Relaxed crystal structures

LiPdAu2O4 (C2/m), relaxed in r2SCAN:
{"group": "C2/m", "cell": {"a": 12.186, "b": 3.048, "c": 5.128, "beta": 97.7}, "sites": [["Li", "2a", 0, 0, 0], ["Pd", "2d", 0, 0.5, 0.5], ["Au", "4i", 0.2513, 0, 0.7367], ["O", "4i", 0.0843, 0, 0.6896], ["O", "4i", 0.4134, 0, 0.8046]]}

PbAu3O6 (R-3), relaxed in r2SCAN:
{"group": "R-3", "cell": {"a": 11.221, "c": 3.954}, "sites": [["Pb", "3a", 0, 0, 0], ["Au", "9d", 0.5, 0, 0.5], ["O", "18f", 0.1867, 0.2177, 0.1936]]}

AuO (P21/c), relaxed in r2SCAN:
{"group": "P2_1/c", "cell": {"a": 5.899, "b": 3.783, "c": 5.64, "beta": 110.34}, "sites": [["Au", "2a", 0, 0, 0], ["Au", "2d", 0.5, 0, 0.5], ["O", "4e", 0.3059, 0.227, 0.691]]}

LiPdAu2O4 (P42/mmc), relaxed in r2SCAN:
{"group": "P4_2/mmc", "cell": {"a": 5.815, "c": 5.776}, "sites": [["Li", "2c", 0, 0.5, 0], ["Pd", "2e", 0, 0, 0.25], ["Au", "4k", 0.2489, 0.5, 0.5], ["O", "8n", 0.2468, 0.2468, 0.25]]}

LiPdAu2O4 (P2/m), no spin, relaxed in r2SCAN:
{"group": "P2/m", "cell": {"a": 5.749, "b": 5.769, "c": 5.774, "beta": 90.55}, "sites": [["Li", "1a", 0, 0, 0], ["Li", "1h", 0.5, 0.5, 0.5], ["Pd", "2m", 0.2448, 0, 0.4667], ["Au", "2j", 0.5, 0.2483, 0], ["Au", "2n", 0.0332, 0.5, 0.7456], ["O", "4o", 0.2027, 0.2351, 0.2059], ["O", "4o", 0.2956, 0.2602, 0.698]]}
